Relaxed structures: Pm-3m CsAu(110) on Fd-3m Ge(100)

2 cells of CsAu(110) on 3 of Ge(100), with [001] along [011]; the film is strained by +0.8% and −5.0% in the plane and +1.8% along its normal. The learned potential PET-MAD placed the film on the substrate, for up to three pairs of terminations. DFT then relaxed up to 6 Å on each side of the interface, with the rest of the substrate held and the rest of the film rigid, and the same atoms of each slab alone.

The interface (16 Au, 16 Cs, 48 Ge and 6 H atoms), relaxed in r2SCAN+rVV10:
86
Lattice="4.0008 0 0 0 12.0024 0 0 0 60.48" pbc="T T F"
H 1.194 2.016 7.15
H 1.194 6.016 7.15
H 1.194 10.017 7.15
H 2.812 2.007 7.155
H 2.812 6.008 7.155
H 2.812 10.009 7.155
Ge 0.005 2.009 8.094
Ge 0.005 6.01 8.094
Ge 0.005 10.011 8.094
Ge 0.003 0.008 9.472
Ge 0.003 4.009 9.472
Ge 0.003 8.01 9.472
Ge 2.004 0.005 10.881
Ge 2.004 4.005 10.881
Ge 2.004 8.006 10.881
Ge 2.001 2.004 12.302
Ge 2.001 6.005 12.302
Ge 2.001 10.006 12.302
Ge 0 2 13.718
Ge 0 6.001 13.718
Ge 0 10.002 13.718
Ge 0 0 15.133
Ge 0 4.001 15.133
Ge 0 8.002 15.133
Ge 2 0 16.547
Ge 2 4.001 16.547
Ge 2 8.002 16.547
Ge 2 2 17.962
Ge 2 6.001 17.962
Ge 2 10.002 17.962
Ge 0 2 19.376
Ge 0 6.001 19.376
Ge 0 10.002 19.376
Ge 0 0 20.791
Ge 0 4.001 20.791
Ge 0 8.002 20.791
Ge 2 0 22.205
Ge 2 4.001 22.205
Ge 2 8.002 22.205
Ge 2 2 23.62
Ge 2 6.001 23.62
Ge 2 10.002 23.62
Ge 0.001 2.026 25.043
Ge 3.999 9.993 25.016
Ge 0.001 5.985 25.053
Ge 0.012 0.007 26.396
Ge 0.008 7.995 26.435
Ge 3.975 4.002 26.543
Ge 2.01 8.15 27.849
Ge 2.015 11.878 27.792
Ge 1.968 4 28.027
Ge 1.931 1.814 29.286
Ge 1.911 6.169 29.308
Ge 2.189 10.05 29.371
Au 3.922 1.327 30.644
Au 3.901 6.485 30.717
Cs 1.683 3.909 32.199
Cs 0.398 9.76 32.225
Cs 1.196 0.863 35.188
Au 3.309 3.864 35.229
Cs 1.201 6.864 35.211
Au 3.051 9.87 35.328
Au 3.176 0.871 38.239
Cs 1.176 3.871 38.239
Au 3.176 6.872 38.239
Cs 1.176 9.873 38.239
Cs 1.176 0.871 41.27
Au 3.176 3.871 41.27
Cs 1.176 6.872 41.27
Au 3.176 9.873 41.27
Au 3.176 0.871 44.301
Cs 1.176 3.871 44.301
Au 3.176 6.872 44.301
Cs 1.176 9.873 44.301
Cs 1.176 0.871 47.331
Au 3.176 3.871 47.331
Cs 1.176 6.872 47.331
Au 3.176 9.873 47.331
Cs 1.175 3.869 50.315
Cs 1.175 9.87 50.315
Au 3.173 0.87 50.389
Au 3.173 6.871 50.389
Au 3.171 3.87 53.262
Au 3.171 9.871 53.262
Cs 1.177 0.868 53.397
Cs 1.177 6.869 53.397

The strained slab of Pm-3m CsAu(110) alone (16 Au and 16 Cs atoms), relaxed in r2SCAN+rVV10:
32
Lattice="4.0008 0 0 0 12.0024 0 0 0 34.56" pbc="T T F"
Cs 1.198 3.887 6.668
Cs 1.198 9.888 6.668
Au 3.193 0.887 6.803
Au 3.193 6.888 6.803
Au 3.194 3.885 9.677
Au 3.194 9.887 9.677
Cs 1.197 0.885 9.75
Cs 1.197 6.886 9.75
Au 3.197 0.888 12.734
Cs 1.196 3.889 12.734
Au 3.197 6.889 12.734
Cs 1.196 9.89 12.734
Cs 1.196 0.888 15.764
Au 3.197 3.889 15.764
Cs 1.196 6.889 15.764
Au 3.197 9.89 15.764
Au 3.197 0.888 18.795
Cs 1.196 3.889 18.795
Au 3.197 6.889 18.795
Cs 1.196 9.89 18.795
Cs 1.196 0.888 21.826
Au 3.197 3.889 21.826
Cs 1.196 6.889 21.826
Au 3.197 9.89 21.826
Cs 1.195 3.887 24.809
Cs 1.195 9.888 24.809
Au 3.194 0.888 24.884
Au 3.194 6.889 24.884
Au 3.192 3.887 27.757
Au 3.192 9.889 27.757
Cs 1.197 0.886 27.892
Cs 1.197 6.887 27.892
